Relaxed structures: Pd on AlGaSb2(110)

The contact is strained to fit the semiconductor's face, in one or more orientations, and the learned potential PET-MAD chose the terminations. DFT then relaxed each cell, with the semiconductor's middle held.

A periodic cell with two interfaces (Al24Ga18Pd68Sb37), relaxed in r2SCAN:
147
Lattice="4.3582 6.1521 0 -8.7165 6.1521 0 -0.6335 3.2464 37.5216" pbc="T T T"
Ga -4.358 6.152 1.09
Ga 0 6.152 1.09
Sb -6.537 7.684 1.09
Sb -2.179 7.684 1.09
Sb 2.179 7.684 1.09
Ga -4.358 12.304 1.09
Al -2.179 3.076 3.269
Sb -4.358 4.62 3.269
Sb 0 4.62 3.269
Al -6.537 9.228 3.269
Al -2.179 9.228 3.269
Sb -4.358 10.772 3.269
Ga -4.358 6.152 5.448
Ga 0 6.152 5.448
Sb -6.537 7.684 5.448
Sb -2.179 7.684 5.448
Sb 2.179 7.684 5.448
Ga -4.358 12.304 5.448
Sb 0.018 4.355 7.545
Al -2.302 2.971 7.651
Sb -4.384 4.777 7.662
Sb -4.313 10.848 7.702
Al -2.145 9.239 7.752
Al -6.684 8.32 8.049
Pd -6.5 5.859 8.997
Pd 2.079 4.442 9.198
Sb 1.95 7.06 9.311
Pd -2.088 4.7 9.434
Sb -1.286 7.228 9.514
Pd -2.125 9.545 10.408
Pd -7.101 8.2 10.487
Ga -4.367 5.004 10.621
Ga 0.004 3.98 10.86
Pd 0.507 8.571 10.923
Sb -4.58 8.636 11.119
Sb -3.745 11.866 11.061
Pd 3.3 7.745 11.521
Pd -2.86 6.788 11.688
Pd -5.993 10.733 12.094
Pd -2.177 4.155 12.249
Pd -5.758 6.34 12.246
Al 1.124 6.637 12.276
Ga -7.32 8.554 12.981
Pd -2.846 10.2 13.02
Pd 0.271 4.683 13.422
Sb -0.237 9.665 13.424
Pd -4.154 12.512 13.707
Pd -4.903 8.52 13.797
Al -1.721 6.23 13.872
Al 2.753 8.266 13.875
Pd -4.095 5.803 14.508
Pd 0.443 7.262 14.671
Pd -1.986 8.478 14.933
Sb 2.373 5.46 15.049
Pd -1.913 4.101 15.117
Pd 0.425 2.519 15.236
Al -6.308 7.056 15.304
Al -3.857 10.123 15.436
Pd -1.759 10.976 16.285
Pd -4.083 7.793 16.428
Pd 0.314 9.385 16.391
Pd -1.833 6.349 16.509
Pd 2.5 7.796 16.499
Pd -6.119 9.482 16.539
Pd -4.065 12.394 16.524
Pd 0.355 4.847 16.593
Pd -4.008 5.513 17.848
Pd -1.817 3.975 17.931
Pd -6.226 7.08 17.927
Pd -1.826 8.659 17.871
Pd 0.338 7.104 17.972
Pd -3.983 10.191 18.027
Pd -8.355 8.617 18.054
Pd 2.48 5.583 18.222
Pd -3.991 7.83 19.256
Pd 0.417 9.426 19.343
Pd -1.798 10.938 19.342
Pd -1.877 6.212 19.471
Pd -4.056 12.492 19.522
Pd -6.133 9.452 19.604
Pd 0.25 4.607 19.686
Pd 2.618 8.009 19.794
Al 0.268 7.034 20.414
Pd -6.141 7.005 20.749
Pd -1.753 8.663 20.726
Al -8.186 8.47 20.916
Al -1.855 4.084 20.953
Pd -3.972 5.357 21.065
Pd 2.303 5.666 21.193
Pd -3.851 10.485 21.273
Sb -3.944 7.865 21.843
Pd 0.63 8.867 22.076
Pd -1.682 6.487 22.456
Pd -6.184 9.29 22.463
Pd 0.016 4.232 22.649
Sb -1.481 10.557 22.647
Pd 3.151 7.94 22.87
Pd -3.084 12.758 22.98
Ga -5.116 11.436 23.343
Sb 0.847 6.65 23.453
Pd -2.597 4.314 23.921
Pd -3.679 9.248 24.085
Pd -0.838 8.654 24.579
Ga -3.012 6.776 24.732
Sb -6.134 8.004 24.739
Pd -6.982 10.667 24.946
Al -0.576 3.127 24.969
Pd -0.91 11.548 25.124
Pd -4.54 12.859 25.357
Pd -0.786 5.786 25.497
Pd 1.529 7.544 25.996
Al 0.843 9.988 26.135
Ga -2.53 9.401 26.314
Pd -4.796 10.322 26.548
Pd -7.468 8.63 26.943
Al -2.826 12.093 27.057
Al 1.01 5.107 27.228
Pd -3.056 6.126 27.273
Pd -1.291 3.707 27.374
Sb -0.726 7.64 27.591
Sb -4.918 7.983 27.844
Pd -0.929 10.639 27.853
Sb -5.283 13.369 27.935
Sb -2.799 4.884 29.708
Sb -2.864 11.076 29.829
Ga -0.621 3.252 29.893
Sb -7.188 10.943 29.889
Ga -4.968 9.461 30.002
Ga -0.631 9.57 30.122
Al -2.813 6.322 32.074
Al 1.546 6.322 32.074
Sb -4.992 7.867 32.074
Sb -0.634 7.867 32.074
Al -2.813 12.475 32.074
Sb -4.992 14.019 32.074
Ga -0.634 3.246 34.253
Sb -2.813 4.778 34.253
Ga -4.992 9.399 34.253
Ga -0.634 9.399 34.253
Sb -7.171 10.93 34.253
Sb -2.813 10.93 34.253
Al -2.813 6.322 36.432
Al 1.546 6.322 36.432
Sb -4.992 7.867 36.432
Sb -0.634 7.867 36.432
Al -2.813 12.475 36.432
Sb -4.992 14.019 36.432
